Relaxed structures from a DFT study of these cases:
- (cyclopentadienyl)tris(dimethylamido)hafnium adsorbed on a full inhibitor layer of benzotriazole (bound by benzotriazole → C6H5N3*; 2.0 per nm²) on bare W(110)
- the reaction [C6H4N3]H* + HfCp(NMe2)3 → [C6H4N3]Hf(C5H5)(NMe2)2* + HNMe2 (HfCp(NMe2)3 = (cyclopentadienyl)tris(dimethylamido)hafnium) at a full inhibitor layer of benzotriazole (bound by benzotriazole → C6H5N3*; 2.0 per nm²) on bare W(110)
- the reaction HfCp(NMe2)3 → C11H22HfN3* + H* (by C-H scission; HfCp(NMe2)3 = (cyclopentadienyl)tris(dimethylamido)hafnium) at a full inhibitor layer of benzotriazole (bound by benzotriazole → C6H5N3*; 2.0 per nm²) on bare W(110)
- the reaction HfCp(NMe2)3 → Hf(C5H5)(NMe2)2* + NMe2* (HfCp(NMe2)3 = (cyclopentadienyl)tris(dimethylamido)hafnium) at a full inhibitor layer of benzotriazole (bound by benzotriazole → C6H5N3*; 2.0 per nm²) on bare W(110)
- (cyclopentadienyl)tris(dimethylamido)hafnium adsorbed on a full inhibitor layer of benzotriazole (bound by benzotriazole → C6H5N3*; 2.0 per nm²), less one molecule per cell, on bare W(110)
- the reaction HfCp(NMe2)3 → C11H22HfN3* + H* (by C-H scission; HfCp(NMe2)3 = (cyclopentadienyl)tris(dimethylamido)hafnium) at a full inhibitor layer of benzotriazole (bound by benzotriazole → C6H5N3*; 2.0 per nm²), less one molecule per cell, on bare W(110)

They can include metastable forms and reference structures, such as a clean host or a free molecule. Learned potentials proposed many of the starting structures, and made any amorphous part.

A slab (C23H33HfN9W84), relaxed in r2SCAN+rVV10 with the first 42 atoms held:
150
Lattice="12.9382 0 0 -5.9863 11.47 0 0 0 27.5" pbc="T T F"
W 3.862 0.273 6
W 11.586 0.819 6
W 6.373 1.365 6
W 1.159 1.912 6
W 8.883 2.458 6
W 3.669 3.004 6
W -1.545 3.55 6
W 6.179 4.096 6
W 0.965 4.643 6
W 8.69 5.189 6
W 3.476 5.735 6
W -1.738 6.281 6
W 5.986 6.827 6
W 0.772 7.374 6
W 8.497 7.92 6
W 3.283 8.466 6
W -1.931 9.012 6
W 5.793 9.558 6
W 0.579 10.104 6
W -4.635 10.651 6
W 3.09 11.197 6
W 0 0 8.235
W 7.724 0.546 8.235
W 2.51 1.092 8.235
W 10.235 1.639 8.235
W 5.021 2.185 8.235
W -0.193 2.731 8.235
W 7.531 3.277 8.235
W 2.317 3.823 8.235
W 10.042 4.37 8.235
W 4.828 4.916 8.235
W -0.386 5.462 8.235
W 7.338 6.008 8.235
W 2.124 6.554 8.235
W -3.09 7.101 8.235
W 4.635 7.647 8.235
W -0.579 8.193 8.235
W 7.145 8.739 8.235
W 1.931 9.285 8.235
W -3.283 9.832 8.235
W 4.441 10.378 8.235
W -0.772 10.924 8.235
W 3.848 0.28 10.486
W 11.588 0.801 10.473
W 6.341 1.39 10.461
W 1.156 1.91 10.47
W 8.893 2.455 10.473
W 3.663 2.998 10.454
W -1.542 3.537 10.487
W 6.167 4.104 10.481
W 0.972 4.647 10.467
W 8.707 5.189 10.485
W 3.484 5.753 10.478
W -1.725 6.293 10.473
W 5.977 6.839 10.472
W 0.764 7.363 10.49
W 8.528 7.902 10.47
W 3.276 8.481 10.467
W -1.916 9.004 10.502
W 5.763 9.553 10.455
W 0.569 10.102 10.457
W -4.632 10.646 10.456
W 3.115 11.212 10.454
W 7.702 0.506 12.49
W 7.141 8.801 12.498
W 0.034 0.034 12.609
W 2.544 1.091 12.623
W 2.359 3.793 12.585
W 10.079 4.445 12.638
W 4.804 4.849 12.643
W 1.91 9.277 12.606
W -0.16 2.72 12.655
W 7.579 3.293 12.714
W -0.364 5.397 12.718
W 7.277 6.018 12.715
W 2.119 6.604 12.667
W -0.532 8.183 12.685
W 10.269 1.631 12.8
W 5.083 2.175 12.765
W -3.189 7.16 12.802
W 4.576 7.661 12.806
W -3.265 9.867 12.752
W 4.419 10.387 12.795
W -0.784 10.91 12.787
H -2.087 5.759 13.771
N 9.389 3.045 13.963
N 5.473 6.255 13.976
N 9.584 0.319 14.409
N 5.197 8.986 14.411
C 0.469 6.36 14.452
C 7.473 9.998 14.479
C 1.258 10.857 14.5
C 8.158 0.526 14.629
C 6.621 8.82 14.642
C 7.539 1.829 14.713
N 8.198 3.064 14.719
N 6.679 6.28 14.721
C 7.289 7.541 14.718
H 6.949 10.959 14.725
H -0.069 2.469 14.757
H 1.73 9.88 14.755
C 5.248 0.828 14.927
C 6.08 1.996 14.894
C 8.76 7.442 14.9
C -3.42 8.671 14.944
C -4.037 9.971 14.851
C -0.175 10.957 14.878
H 2.495 5.439 14.996
C 1.837 6.305 15.031
C -0.158 7.477 15.167
H -1.228 7.602 15.207
H 10.115 0.396 15.276
H 4.653 8.904 15.269
H 4.28 0.923 15.406
H -1.378 3.554 15.392
H 5.794 2.861 15.483
H 9.074 6.626 15.545
H -2.485 8.666 15.482
H -0.595 10.206 15.535
H -3.658 10.762 15.492
C -0.566 2.893 15.693
H 2.006 2.25 16.033
C 1.969 7.343 16.012
C 0.764 8.031 16.104
H -1.001 1.992 16.161
N 0.399 3.526 16.524
H 2.845 7.519 16.62
Hf 0.296 5.549 16.839
H 0.565 8.835 16.801
C 1.445 2.605 16.915
H 9.482 4.911 17.295
H 1.027 1.719 17.417
H 3.272 5.314 17.478
H 2.145 3.082 17.601
H 10.818 3.798 17.637
N -1.566 5.83 17.604
H -3.045 7.353 17.559
H -1.383 7.921 17.806
C 10.406 4.778 17.877
C -2.083 7.114 18.035
C 2.896 5.511 18.487
N 1.452 5.589 18.516
H 3.37 6.44 18.845
H 10.126 4.771 18.941
H 3.262 4.698 19.131
H -2.249 7.126 19.122
H -0.119 5.796 19.888
C 0.971 5.762 19.871
H 1.352 6.692 20.322
H 1.297 4.934 20.517
